Relaxed point defects in Bi6SeO12 (R-3)

Each is one defect in a periodic cell, named by the atoms that it adds and removes. Nearby atoms may have rearranged, and its site needn't be the most stable one. Unless it was free, the lattice is the bulk crystal's, which may come from another functional.

One O vacancy (Bi24O47Se4, charge +2), loosely relaxed in r2SCAN:
75
Lattice="-5.2062 9.0173 0 5.2062 9.0173 0 0 6.0116 -12.2477" pbc="T T T"
Se -5.194 15.03 -12.241
Bi -2.242 12.448 -12.137
Bi 1.518 13.759 -12.113
Bi 0.793 9.769 -12.047
O -1.251 10.506 -11.767
O 1.925 11.645 -11.672
O -0.637 13.899 -11.638
O 3.733 15.312 -11.207
O -4.196 16.175 -11.207
O 0.547 22.592 -11.247
O -1.065 16.88 -10.197
O 1.453 17.722 -10.219
O -0.532 19.487 -10.209
O 0.648 10.142 -9.752
O -1.958 12.389 -9.789
O 1.327 13.569 -9.731
Bi -1.528 10.266 -9.301
Bi 2.275 11.592 -9.272
Bi -0.756 14.184 -9.273
Se -0.033 18.039 -9.199
Bi 1.56 7.784 -9.077
Bi -4.444 12.861 -9.113
Bi 2.913 15.445 -9.091
O 3.915 13.521 -8.609
O -3.247 14.679 -8.591
O -0.706 7.996 -8.51
O 0.465 16.589 -8.189
O -1.546 18.334 -8.182
O 0.968 19.199 -8.188
O -0.596 13.281 -7.189
O -0.969 10.611 -7.128
O 1.493 11.676 -7.143
O 1.293 7.572 -6.717
O -4.553 13.199 -6.693
O 3.249 15.424 -6.706
Bi -0.776 8.302 -6.333
Bi -2.967 14.641 -6.258
Bi 3.718 13.332 -6.239
Bi -3.75 10.771 -6.065
Se 0.015 11.962 -6.108
Bi 0.759 15.907 -6.063
Bi 2.942 9.467 -6.034
O -3.27 8.676 -5.646
O -1.288 16.548 -5.558
O 4.537 10.903 -5.54
O 0.548 10.529 -5.1
O -1.488 12.192 -5.122
O 0.971 13.157 -5.131
O -1.006 5.039 -4.09
O 1.351 5.942 -4.128
O 3.259 9.376 -3.569
O -3.943 10.5 -3.6
O 0.666 16.193 -3.643
Bi -1.471 16.298 -3.156
Bi -2.989 8.63 -3.136
Bi 4.434 11.15 -3.127
Bi -2.19 12.391 -2.987
Bi 1.466 13.765 -3.009
Se 0.075 5.824 -2.901
Bi 0.802 9.886 -2.95
O -1.266 10.498 -2.525
O 1.915 11.668 -2.518
O -0.642 13.876 -2.524
O -1.406 6.383 -2.098
O 0.542 4.427 -2.048
O 0.992 7.094 -2.031
O -0.469 1.47 -0.993
O 4.233 7.878 -1.021
O -3.664 8.73 -1.028
O 0.677 10.145 -0.589
O -1.91 12.37 -0.593
O 1.296 13.556 -0.556
Bi -1.473 10.266 -0.088
Bi 2.248 11.626 -0.078
Bi -0.764 14.188 -0.096

One O vacancy (Bi24O47Se4, charge +1, atomic moments summing to 0.9 μB), loosely relaxed in r2SCAN:
75
Lattice="-5.2062 9.0173 0 5.2062 9.0173 0 0 6.0116 -12.2477" pbc="T T T"
Bi -2.253 12.448 -12.163
Bi 0.78 9.802 -12.072
Bi 1.515 13.776 -12.14
O -1.275 10.508 -11.748
O 1.93 11.667 -11.66
O -0.635 13.887 -11.631
O 0.523 22.643 -11.264
O 3.753 15.412 -11.203
O -4.154 16.223 -11.225
O -1.072 16.892 -10.191
O 1.441 17.726 -10.226
O -0.535 19.495 -10.213
O 0.638 10.152 -9.769
O -1.923 12.372 -9.727
O 1.317 13.564 -9.675
Bi -1.533 10.266 -9.298
Bi 2.266 11.596 -9.272
Bi -0.755 14.166 -9.264
Se -0.036 18.045 -9.196
Bi 1.56 7.781 -9.081
Bi -4.445 12.893 -9.133
Bi 2.923 15.437 -9.096
O 3.926 13.537 -8.704
O -3.278 14.696 -8.668
O -0.684 7.97 -8.495
O 0.462 16.594 -8.184
O -1.531 18.348 -8.171
O 0.976 19.2 -8.194
O -0.554 13.268 -7.179
O -1.01 10.6 -7.111
O 1.468 11.592 -7.142
O 1.293 7.546 -6.655
O -4.559 13.203 -6.726
O 3.256 15.4 -6.685
Bi -0.775 8.277 -6.326
Bi 3.705 13.284 -6.231
Bi -2.937 14.612 -6.226
Bi -3.746 10.779 -6.074
Se 0.013 11.941 -6.104
Bi 0.765 15.911 -6.063
Bi 2.925 9.454 -6.023
O -3.272 8.681 -5.662
O 4.53 10.904 -5.544
O -1.283 16.54 -5.548
O 0.512 10.501 -5.089
O -1.493 12.212 -5.117
O 0.999 13.106 -5.131
O -1.067 4.768 -4.113
O 1.607 5.67 -4.108
O 3.237 9.394 -3.596
O -3.94 10.512 -3.628
O 0.679 16.207 -3.643
Bi 4.429 11.192 -3.159
Bi -1.479 16.306 -3.154
Bi -2.981 8.646 -3.139
Se 0.055 5.874 -2.957
Bi -2.226 12.437 -2.99
Bi 1.487 13.775 -3.006
Bi 0.794 9.889 -2.931
O -1.27 10.52 -2.504
O 1.925 11.671 -2.511
O -0.655 13.899 -2.523
O 0.506 4.497 -2.036
O -1.515 6.324 -2.04
O 1.05 7.148 -2.004
O -0.444 1.512 -0.997
O 4.211 7.944 -1.018
O -3.659 8.752 -1.041
O 0.677 10.15 -0.58
O -1.916 12.388 -0.565
O 1.289 13.561 -0.568
Bi -1.486 10.281 -0.087
Bi 2.255 11.631 -0.078
Bi -0.769 14.198 -0.096
Se 0.012 0.049 0

One Bi vacancy (Bi23O48Se4, charge -3), loosely relaxed in r2SCAN:
75
Lattice="-5.2062 9.0173 0 5.2062 9.0173 0 0 6.0116 -12.2477" pbc="T T T"
Bi 0.73 9.829 -12.17
Bi -2.284 12.413 -12.071
Bi 1.472 13.766 -12.137
O 1.898 11.642 -11.689
O -0.68 13.899 -11.674
O -1.31 10.437 -11.633
O 3.795 15.278 -11.305
O -4.107 16.089 -11.305
O 0.531 22.506 -11.269
O -1.003 16.892 -10.247
O 1.491 17.748 -10.207
O -0.503 19.485 -10.198
O 0.662 10.187 -9.698
O -1.879 12.35 -9.694
O 1.222 13.483 -9.729
Bi 2.263 11.616 -9.268
Bi -0.792 14.188 -9.238
Se -0.018 18.023 -9.201
Bi 1.436 7.767 -9.065
Bi -1.428 10.211 -9.119
Bi -4.461 12.838 -9.08
Bi 2.935 15.482 -9.095
O -0.699 7.896 -8.866
O 3.908 13.503 -8.721
O -3.304 14.651 -8.694
O 0.452 16.568 -8.209
O -1.514 18.337 -8.182
O 0.983 19.159 -8.157
O -0.946 11.028 -7.092
O 1.566 11.828 -7.135
O -0.405 13.601 -7.098
O 2.913 15.246 -6.879
O 1.423 7.617 -6.832
O -4.62 13.235 -6.745
Bi 3.612 13.319 -6.219
Bi -3.041 14.711 -6.214
Bi 2.859 9.353 -6.069
Se 0.058 12.107 -6.091
Bi 0.812 15.82 -6.084
Bi -3.743 10.728 -6.034
O -3.385 8.68 -5.522
O 4.573 10.783 -5.532
O -1.338 16.519 -5.504
O 0.626 10.742 -5.066
O 1.122 13.311 -5.104
O -1.379 12.452 -5.048
O -1.11 4.92 -4.056
O 1.423 5.708 -4.074
O -0.519 7.49 -3.912
O 3.261 9.347 -3.554
O -3.857 10.573 -3.602
O 0.72 16.089 -3.6
Bi -2.862 8.549 -3.28
Bi 4.462 11.161 -3.19
Bi -1.451 16.26 -3.177
Se -0.061 6.063 -3.038
Bi 0.762 9.835 -3.034
Bi -2.242 12.449 -2.982
Bi 1.554 13.793 -2.937
O -1.262 10.53 -2.534
O 1.935 11.655 -2.469
O -0.62 13.863 -2.442
O 0.446 4.517 -2.044
O 1.051 7.105 -1.956
O -1.532 6.269 -1.931
O -0.406 1.416 -1.083
O -3.645 8.617 -1.073
O -0.944 16.824 -1.066
O 0.656 10.119 -0.586
O -1.954 12.369 -0.565
O 1.278 13.507 -0.473
Bi -1.522 10.246 -0.112
Bi 2.262 11.57 -0.081
Bi -0.767 14.196 -0.093
Se -5.141 8.968 -0.047

One Se vacancy (Bi24O48Se3, charge -6), relaxed in r2SCAN:
75
Lattice="-5.2062 9.0173 0 5.2062 9.0173 0 0 6.0116 -12.2477" pbc="T T T"
Bi -2.385 12.554 -12.152
Bi 0.726 9.679 -12.147
Bi 1.648 13.829 -12.145
O -1.417 10.249 -11.47
O 2.21 11.679 -11.471
O -0.785 14.118 -11.471
O 2.962 15.499 -11.268
O -3.707 16.749 -11.256
O 0.743 21.893 -11.272
O -1.016 16.927 -10.074
O 1.475 17.727 -10.072
O -0.462 19.486 -10.061
O 0.668 10.183 -9.686
O -1.912 12.374 -9.655
O 1.275 13.545 -9.661
Bi -1.511 10.233 -9.268
Bi 2.319 11.613 -9.278
Bi -0.79 14.247 -9.273
Bi 1.59 7.869 -9.136
Bi -4.393 12.732 -9.148
Bi 2.822 15.485 -9.141
Se 0.002 18.041 -9.11
O 3.976 13.579 -8.812
O -3.344 14.692 -8.785
O -0.625 7.82 -8.75
O 0.475 16.568 -8.073
O -1.496 18.374 -8.056
O 1.041 19.182 -8.059
O -1.086 10.953 -7.118
O 1.458 11.602 -7.129
O -0.379 13.495 -7.132
O 1.265 7.51 -6.555
O -4.552 13.192 -6.595
O 3.31 15.38 -6.574
Bi -0.757 8.185 -6.257
Bi 3.72 13.291 -6.263
Bi -2.953 14.608 -6.269
Se 0.001 12.023 -6.124
Bi 2.955 9.437 -5.983
Bi -3.719 10.755 -5.989
Bi 0.759 15.86 -5.994
O -3.308 8.666 -5.678
O 4.553 10.854 -5.655
O -1.263 16.535 -5.697
O 0.382 10.551 -5.115
O -1.456 12.443 -5.118
O 1.088 13.094 -5.128
O -1.04 4.865 -4.193
O 1.498 5.67 -4.196
O -0.472 7.479 -4.18
O 3.347 9.354 -3.467
O 0.627 16.225 -3.503
O -3.974 10.466 -3.44
Se 0 6.005 -3.141
Bi -2.819 8.559 -3.111
Bi 4.396 11.314 -3.103
Bi -1.589 16.177 -3.116
Bi 0.79 9.798 -2.975
Bi -2.316 12.434 -2.97
Bi 1.514 13.811 -2.979
O -1.275 10.499 -2.59
O 1.915 11.67 -2.595
O -0.665 13.865 -2.565
O 0.463 4.56 -2.191
O -1.473 6.321 -2.18
O 1.019 7.118 -2.179
O -0.737 2.155 -0.98
O 3.704 7.298 -0.996
O -2.959 8.541 -0.985
O 0.776 9.932 -0.776
O -2.198 12.373 -0.776
O 1.421 13.785 -0.775
Bi -1.64 10.215 -0.105
Bi 2.385 11.496 -0.097
Bi -0.728 14.361 -0.104

One Se vacancy (Bi24O48Se3, charge -5, atomic moments summing to 0.9 μB), relaxed in r2SCAN:
75
Lattice="-5.2062 9.0173 0 5.2062 9.0173 0 0 6.0116 -12.2477" pbc="T T T"
Bi 0.72 9.679 -12.152
Bi -2.383 12.529 -12.163
Bi 1.696 13.801 -12.158
O -1.424 10.334 -11.513
O 2.264 11.695 -11.481
O -0.91 14.145 -11.483
O 2.966 15.492 -11.291
O -3.699 16.74 -11.269
O 0.796 21.86 -11.288
O -1.004 16.925 -10.104
O 1.487 17.734 -10.073
O -0.458 19.49 -10.07
O 0.665 10.189 -9.729
O -1.909 12.376 -9.665
O 1.25 13.527 -9.707
Bi -1.504 10.245 -9.273
Bi 2.318 11.616 -9.275
Bi -0.799 14.241 -9.251
Bi 2.827 15.48 -9.152
Bi 1.579 7.86 -9.141
Bi -4.391 12.733 -9.14
Se 0.006 18.043 -9.118
O 3.967 13.565 -8.853
O -0.632 7.818 -8.772
O -3.336 14.69 -8.792
O 0.467 16.566 -8.086
O -1.496 18.365 -8.071
O 1.041 19.187 -8.063
O -1.099 10.948 -7.116
O 1.443 11.594 -7.131
O -0.389 13.493 -7.126
O 1.261 7.51 -6.564
O -4.557 13.194 -6.615
O 3.309 15.373 -6.589
Bi -2.959 14.611 -6.26
Bi -0.759 8.175 -6.248
Bi 3.721 13.291 -6.25
Se -0.005 12.014 -6.12
Bi 2.956 9.438 -5.994
Bi -3.725 10.754 -5.992
Bi 0.755 15.867 -6.006
O -3.313 8.668 -5.668
O -1.266 16.538 -5.683
O 4.548 10.853 -5.642
O 0.376 10.545 -5.107
O -1.464 12.44 -5.11
O 1.086 13.09 -5.132
O -1.041 4.86 -4.18
O 1.498 5.665 -4.193
O -0.481 7.472 -4.169
O 0.625 16.218 -3.501
O 3.336 9.352 -3.442
O -3.973 10.474 -3.411
Se 0.009 6.003 -3.135
Bi -2.825 8.561 -3.115
Bi 4.398 11.306 -3.088
Bi -1.586 16.184 -3.122
Bi 0.78 9.815 -2.957
Bi -2.293 12.429 -2.963
Bi 1.528 13.823 -3.006
O -1.289 10.492 -2.585
O 1.901 11.684 -2.555
O -0.638 13.852 -2.539
O 0.474 4.561 -2.181
O -1.473 6.314 -2.162
O 1.022 7.12 -2.178
O -0.743 2.161 -0.953
O 3.698 7.289 -0.978
O -2.943 8.504 -0.975
O 1.468 13.88 -0.771
O 0.73 9.976 -0.732
O -2.124 12.365 -0.731
Bi -1.649 10.207 -0.087
Bi 2.375 11.476 -0.09
Bi -0.73 14.345 -0.109

One interstitial O atom (Bi24O49Se4, charge -2), loosely relaxed in r2SCAN:
77
Lattice="-5.2062 9.0173 0 5.2062 9.0173 0 0 6.0116 -12.2477" pbc="T T T"
Bi 0.718 9.835 -12.148
Bi -2.242 12.486 -12.143
Bi 1.52 13.731 -12.14
O -1.334 10.503 -11.809
O 1.959 11.617 -11.8
O -0.64 13.937 -11.778
O 3.713 15.376 -11.327
O -4.152 16.144 -11.326
O 0.447 22.566 -11.329
O -1.003 16.878 -10.22
O 1.493 17.738 -10.221
O -0.5 19.477 -10.212
O 0.519 10.142 -9.847
O -1.861 12.502 -9.836
O 1.36 13.412 -9.828
Bi -1.573 10.314 -9.281
Bi 2.259 11.509 -9.276
Bi -0.689 14.243 -9.272
Se 0.001 18.032 -9.2
Bi 1.327 7.639 -9.072
Bi -4.463 13.046 -9.071
Bi 3.132 15.365 -9.071
O 0.002 6.004 -8.918
O -0.942 8.267 -8.465
O 3.724 13.072 -8.48
O -2.785 14.714 -8.464
O 0.492 16.589 -8.19
O -1.487 18.332 -8.178
O 1.007 19.18 -8.182
O -1.041 10.903 -7.134
O 1.482 11.676 -7.13
O -0.451 13.483 -7.123
O 1.237 7.516 -6.681
O -4.535 13.206 -6.702
O 3.304 15.36 -6.682
Bi -0.807 8.24 -6.194
Bi 3.697 13.231 -6.195
Bi -2.887 14.619 -6.199
Bi 2.945 9.428 -6.077
Bi -3.719 10.77 -6.079
Se -0.001 12.02 -6.12
Bi 0.776 15.854 -6.085
O -3.302 8.661 -5.626
O 4.552 10.871 -5.608
O -1.271 16.535 -5.637
O 0.469 10.563 -5.102
O -1.49 12.342 -5.092
O 1.021 13.155 -5.091
O -1.035 4.899 -4.051
O 1.475 5.673 -4.047
O -0.449 7.474 -4.044
O 3.289 9.375 -3.658
O 0.654 16.167 -3.679
O -3.926 10.522 -3.647
Bi -2.939 8.588 -3.177
Bi 4.44 11.2 -3.171
Bi -1.497 16.279 -3.178
Se -0.001 6.015 -3.043
Bi 0.759 9.827 -2.97
Bi -2.266 12.448 -2.963
Bi 1.499 13.769 -2.966
O -1.298 10.487 -2.551
O 1.942 11.659 -2.537
O -0.669 13.908 -2.52
O 0.451 4.541 -2.033
O -1.5 6.363 -2.031
O 1.039 7.146 -2.026
O -0.456 1.458 -1.088
O 4.175 7.879 -1.094
O -3.711 8.669 -1.092
O 0.645 10.194 -0.606
O -1.884 12.368 -0.589
O 1.251 13.505 -0.574
Bi -1.489 10.268 -0.083
Bi 2.256 11.605 -0.088
Bi -0.772 14.199 -0.079
Se 0.002 18.029 -0.052

One interstitial O atom (Bi24O49Se4, charge -1, atomic moments summing to 0.9 μB), loosely relaxed in r2SCAN:
77
Lattice="-5.2062 9.0173 0 5.2062 9.0173 0 0 6.0116 -12.2477" pbc="T T T"
Bi -2.275 12.462 -12.154
Bi 0.723 9.829 -12.144
Bi 1.5 13.725 -12.142
O 1.953 11.613 -11.774
O -1.355 10.481 -11.718
O -0.663 13.896 -11.726
O 3.706 15.387 -11.336
O -4.149 16.154 -11.322
O 0.44 22.577 -11.321
O -0.919 16.883 -10.229
O 1.591 17.773 -10.231
O -0.434 19.484 -10.216
O 0.504 10.169 -9.802
O -1.899 12.428 -9.777
O 1.359 13.414 -9.814
Bi -1.558 10.311 -9.262
Bi 2.265 11.506 -9.273
Bi -0.687 14.226 -9.257
Se 0.069 18.044 -9.213
Bi 1.356 7.621 -9.088
Bi -4.505 13.066 -9.072
Bi 3.087 15.368 -9.103
O -0.029 6.048 -8.9
O -1.031 8.317 -8.51
O 3.697 13.083 -8.497
O -2.788 14.732 -8.493
O 0.571 16.589 -8.213
O -1.386 18.351 -8.169
O 1.122 19.198 -8.207
O -1.074 10.87 -7.133
O 1.463 11.672 -7.148
O -0.482 13.464 -7.128
O 1.224 7.522 -6.704
O -4.555 13.224 -6.712
O 3.293 15.368 -6.703
Bi -0.817 8.228 -6.178
Bi 3.683 13.242 -6.192
Bi -2.909 14.63 -6.193
Bi 2.972 9.435 -6.085
Bi -3.695 10.792 -6.063
Se -0.01 12.015 -6.12
Bi 0.786 15.866 -6.083
O -1.273 16.527 -5.653
O -3.293 8.673 -5.621
O 4.562 10.889 -5.613
O 0.452 10.548 -5.121
O -1.5 12.326 -5.096
O 1.006 13.145 -5.107
O -1.05 4.883 -4.041
O 1.454 5.671 -4.04
O -0.488 7.462 -4.038
O 3.289 9.377 -3.683
O 0.652 16.173 -3.687
O -3.919 10.531 -3.645
Bi -2.947 8.593 -3.169
Bi 4.444 11.202 -3.182
Bi -1.492 16.286 -3.18
Se -0.021 6.005 -3.038
Bi 0.76 9.828 -2.979
Bi -2.266 12.446 -2.957
Bi 1.489 13.767 -2.978
O 1.93 11.655 -2.558
O -1.291 10.493 -2.533
O -0.675 13.908 -2.512
O 0.427 4.532 -2.014
O -1.534 6.34 -2.02
O 1 7.139 -2.019
O -0.439 1.462 -1.092
O 4.177 7.883 -1.097
O -3.704 8.662 -1.077
O 0.66 10.166 -0.603
O -1.903 12.367 -0.574
O 1.268 13.507 -0.594
Bi -1.475 10.268 -0.086
Bi 2.283 11.587 -0.127
Bi -0.763 14.194 -0.088
Se 0.002 18.034 -0.055

One interstitial Bi atom (Bi25O48Se4, charge +5), loosely relaxed in r2SCAN:
77
Lattice="-5.2062 9.0173 0 5.2062 9.0173 0 0 6.0116 -12.2477" pbc="T T T"
Bi 0.824 9.893 -12.232
Bi -2.226 12.358 -12.229
Bi 1.419 13.779 -12.22
O -1.2 10.518 -11.65
O 1.886 11.712 -11.637
O -0.679 13.803 -11.617
O 3.727 15.307 -11.255
O 0.514 22.658 -11.269
O 0.963 7.195 -11.233
O -1.11 16.99 -10.139
O 1.448 17.598 -10.141
O -0.362 19.516 -10.138
Bi -0.001 6.025 -9.721
O 0.847 10.14 -9.67
O -2.025 12.239 -9.649
O 1.224 13.682 -9.647
Bi -1.285 10.173 -9.272
Bi 2.263 11.816 -9.271
Bi -0.934 14.073 -9.268
Se -0.004 18.038 -9.167
Bi 2.052 8.224 -8.956
Bi -4.303 12.155 -8.968
Bi 2.268 15.701 -8.946
O -0.76 7.765 -8.751
O 4.066 13.513 -8.792
O -3.333 14.799 -8.76
O 0.405 16.593 -8.094
O -1.452 18.407 -8.094
O 1.038 19.123 -8.097
O -0.965 10.83 -7.144
O 1.525 11.745 -7.134
O -0.519 13.455 -7.131
O 1.328 7.626 -6.765
O -4.478 13.041 -6.812
O 3.149 15.39 -6.77
Bi 3.761 13.281 -6.257
Bi -2.971 14.65 -6.254
Bi -0.784 8.149 -6.239
Se 0.009 12.013 -6.128
Bi -3.629 10.76 -5.852
Bi 0.701 15.768 -5.859
Bi 2.897 9.531 -5.846
O -3.25 8.615 -5.531
O 4.545 10.968 -5.516
O -1.363 16.476 -5.542
O 0.541 10.563 -5.106
O -1.499 12.272 -5.103
O 0.989 13.191 -5.098
O -0.993 4.836 -4.146
O 1.502 5.706 -4.143
O -0.506 7.449 -4.131
O 3.259 9.396 -3.619
O -3.902 10.543 -3.607
O 0.642 16.13 -3.627
Bi -2.904 8.543 -3.224
Bi 4.452 11.286 -3.21
Bi -1.576 16.257 -3.219
Se 0.002 6.001 -3.115
Bi 0.747 9.836 -2.977
Bi -2.246 12.447 -2.984
Bi 1.494 13.751 -2.977
O -1.302 10.496 -2.468
O 1.929 11.643 -2.458
O -0.655 13.901 -2.447
O 0.507 4.543 -2.111
O -1.497 6.286 -2.101
O 1.001 7.154 -2.094
O -0.53 1.463 -1.097
O 4.208 7.859 -1.115
O -3.71 8.767 -1.116
O 0.639 10.144 -0.528
O -1.92 12.392 -0.512
O 1.296 13.522 -0.501
Se -0.012 18.044 -0.291
Bi -1.513 10.272 -0.166
Bi 2.259 11.581 -0.163
Bi -0.755 14.209 -0.16

One interstitial Bi atom (Bi25O48Se4, charge +3), loosely relaxed in r2SCAN:
77
Lattice="-5.2062 9.0173 0 5.2062 9.0173 0 0 6.0116 -12.2477" pbc="T T T"
Bi 0.767 9.872 -12.204
Bi -2.235 12.435 -12.19
Bi 1.472 13.771 -12.206
O -1.279 10.5 -11.773
O 1.914 11.679 -11.768
O -0.663 13.901 -11.75
O 3.747 15.262 -11.226
O -4.253 16.137 -11.205
O 0.514 22.621 -11.212
O -1.092 16.972 -10.141
O 1.433 17.617 -10.139
O -0.386 19.476 -10.131
O 0.661 10.1 -9.798
O -1.95 12.414 -9.807
O 1.343 13.603 -9.783
Bi 0.001 5.976 -9.536
Bi -1.387 10.242 -9.303
Bi 2.221 11.734 -9.295
Bi -0.851 14.141 -9.297
Se -0.02 18.016 -9.149
Bi 2.072 8.169 -8.978
Bi -4.388 12.091 -8.98
Bi 2.308 15.789 -8.982
O 4.024 12.991 -8.652
O -2.924 14.971 -8.657
O -1.076 8.055 -8.644
O 0.454 16.603 -8.082
O -1.466 18.321 -8.071
O 0.959 19.114 -8.054
O -0.961 10.84 -7.137
O 1.511 11.804 -7.123
O -0.56 13.476 -7.114
O -4.455 13.111 -6.851
O 1.288 7.632 -6.826
O 3.215 15.346 -6.835
Bi -0.808 8.197 -6.294
Bi 3.755 13.24 -6.288
Bi -2.918 14.65 -6.297
Se -0.006 12.031 -6.116
Bi 2.901 9.525 -5.833
Bi -3.615 10.761 -5.828
Bi 0.714 15.756 -5.847
O -3.251 8.614 -5.529
O 4.563 10.944 -5.51
O -1.33 16.51 -5.54
O 0.568 10.608 -5.09
O -1.521 12.244 -5.085
O 0.929 13.237 -5.07
O -0.985 4.849 -4.132
O 1.504 5.727 -4.134
O -0.505 7.456 -4.132
O 3.264 9.398 -3.607
O -3.891 10.537 -3.6
O 0.654 16.119 -3.625
Bi -2.88 8.518 -3.185
Bi 4.468 11.283 -3.166
Bi -1.579 16.258 -3.183
Se 0.004 6.015 -3.125
Bi 0.744 9.825 -2.968
Bi -2.275 12.47 -2.957
Bi 1.512 13.771 -2.953
O -1.319 10.474 -2.484
O 1.972 11.652 -2.471
O -0.677 13.936 -2.451
O 0.514 4.55 -2.103
O -1.502 6.314 -2.099
O 1.014 7.183 -2.103
O -3.696 8.748 -1.071
O 4.672 10.437 -1.065
O -0.956 16.831 -1.077
O 0.639 10.188 -0.574
O -1.909 12.38 -0.545
O 1.26 13.511 -0.53
Bi -1.511 10.244 -0.19
Bi 2.278 11.609 -0.186
Bi -0.789 14.223 -0.171
Se 0.001 18.02 -0.168

One interstitial Bi atom (Bi25O48Se4, charge +4, atomic moments summing to 0.9 μB), loosely relaxed in r2SCAN:
77
Lattice="-5.2062 9.0173 0 5.2062 9.0173 0 0 6.0116 -12.2477" pbc="T T T"
Bi 0.79 9.879 -12.213
Bi -2.242 12.401 -12.212
Bi 1.448 13.776 -12.207
O -1.254 10.503 -11.719
O 1.918 11.691 -11.709
O -0.679 13.858 -11.692
O 0.95 7.161 -11.207
O -4.672 13.63 -11.211
O 3.744 15.273 -11.227
O -1.087 16.966 -10.131
O 1.448 17.614 -10.137
O -0.385 19.484 -10.129
O 0.735 10.154 -9.747
O -2.003 12.328 -9.742
O 1.283 13.622 -9.742
Bi 0 6.004 -9.563
Bi -1.333 10.218 -9.284
Bi 2.236 11.774 -9.286
Bi -0.894 14.099 -9.283
Se -0.005 18.021 -9.151
Bi 2.084 8.182 -8.985
Bi -4.371 12.115 -9.008
Bi 2.294 15.756 -8.99
O 4.009 13.167 -8.763
O -0.995 7.994 -8.718
O -3.023 14.927 -8.72
O 0.45 16.597 -8.085
O -1.446 18.341 -8.07
O 0.999 19.12 -8.077
O -0.968 10.831 -7.139
O 1.513 11.782 -7.132
O -0.551 13.466 -7.118
O -4.482 13.107 -6.869
O 1.295 7.614 -6.823
O 3.211 15.364 -6.832
Bi -0.801 8.179 -6.269
Bi 3.756 13.257 -6.274
Bi -2.941 14.652 -6.278
Se -0.002 12.025 -6.116
Bi 0.709 15.765 -5.852
Bi 2.905 9.525 -5.837
Bi -3.623 10.76 -5.843
O -3.246 8.62 -5.531
O 4.554 10.954 -5.515
O -1.342 16.49 -5.538
O 0.559 10.591 -5.099
O -1.513 12.245 -5.09
O 0.948 13.219 -5.081
O -0.987 4.839 -4.141
O 1.499 5.722 -4.135
O -0.512 7.449 -4.133
O 3.268 9.397 -3.611
O -3.895 10.54 -3.604
O 0.648 16.129 -3.624
Bi -2.893 8.535 -3.19
Bi 4.463 11.281 -3.176
Bi -1.569 16.262 -3.183
Se 0 6.008 -3.121
Bi 0.743 9.828 -2.968
Bi -2.263 12.462 -2.965
Bi 1.506 13.759 -2.958
O -1.312 10.482 -2.476
O 1.956 11.646 -2.467
O -0.67 13.926 -2.448
O 0.511 4.544 -2.103
O -1.509 6.292 -2.102
O 0.995 7.171 -2.093
O -3.694 8.767 -1.073
O 4.671 10.453 -1.067
O -0.955 16.845 -1.076
O 0.641 10.162 -0.557
O -1.918 12.384 -0.533
O 1.276 13.512 -0.523
Bi -1.514 10.253 -0.179
Bi 2.275 11.593 -0.177
Bi -0.775 14.217 -0.167
Se 0.002 18.036 -0.189

One interstitial Se atom (Bi24O48Se5, charge +6), loosely relaxed in r2SCAN:
77
Lattice="-5.2062 9.0173 0 5.2062 9.0173 0 0 6.0116 -12.2477" pbc="T T T"
Bi 0.814 9.909 -12.223
Bi -2.214 12.369 -12.216
Bi 1.424 13.772 -12.207
O -1.188 10.563 -11.586
O 1.849 11.709 -11.578
O -0.647 13.773 -11.554
O 0.917 7.08 -11.154
O -4.745 13.718 -11.178
O 3.834 15.301 -11.163
O -1.094 16.946 -10.141
O 1.455 17.64 -10.143
O -0.422 19.507 -10.137
Se 0.002 6.015 -9.943
O 0.847 10.12 -9.596
O -2.052 12.25 -9.577
O 1.252 13.713 -9.573
Bi -1.336 10.213 -9.235
Bi 2.256 11.758 -9.231
Bi -0.879 14.103 -9.23
Se -0.016 18.032 -9.153
O -0.489 7.449 -9.017
Bi 1.947 8.136 -8.978
Bi -4.332 12.272 -8.987
O 4.21 13.876 -9.037
O -3.712 14.732 -9.023
Bi 2.395 15.669 -8.965
O 0.427 16.573 -8.108
O -1.489 18.378 -8.103
O 1.016 19.151 -8.103
O -1 10.865 -7.126
O 1.52 11.695 -7.114
O -0.463 13.473 -7.116
O 1.329 7.6 -6.793
O -4.505 13.052 -6.835
O 3.179 15.416 -6.793
Bi -0.783 8.14 -6.185
Bi 3.78 13.294 -6.213
Bi -2.983 14.665 -6.211
Se 0.011 12.015 -6.113
Bi 2.892 9.528 -5.888
Bi -3.642 10.761 -5.895
Bi 0.705 15.769 -5.9
O -3.194 8.623 -5.542
O 4.506 11.015 -5.527
O -1.388 16.415 -5.55
O 0.496 10.542 -5.101
O -1.493 12.329 -5.102
O 1.035 13.164 -5.093
O -0.989 4.836 -4.142
O 1.521 5.722 -4.142
O -0.507 7.469 -4.122
O 3.287 9.386 -3.637
O -3.926 10.522 -3.625
O 0.636 16.152 -3.649
Bi -2.914 8.559 -3.241
Bi 4.438 11.264 -3.223
Bi -1.559 16.252 -3.236
Se 0.007 6.006 -3.088
Bi 0.76 9.853 -2.968
Bi -2.239 12.429 -2.984
Bi 1.476 13.756 -2.972
O -1.286 10.505 -2.454
O 1.914 11.657 -2.437
O -0.655 13.878 -2.429
O 0.52 4.557 -2.105
O -1.484 6.283 -2.089
O 0.999 7.156 -2.085
O -0.502 1.466 -1.079
O 4.183 7.872 -1.094
O -3.715 8.725 -1.1
O 0.648 10.139 -0.497
O -1.943 12.386 -0.485
O 1.298 13.54 -0.467
Se -0.01 18.039 -0.332
Bi -1.484 10.279 -0.126
Bi 2.231 11.61 -0.117
Bi -0.768 14.175 -0.118
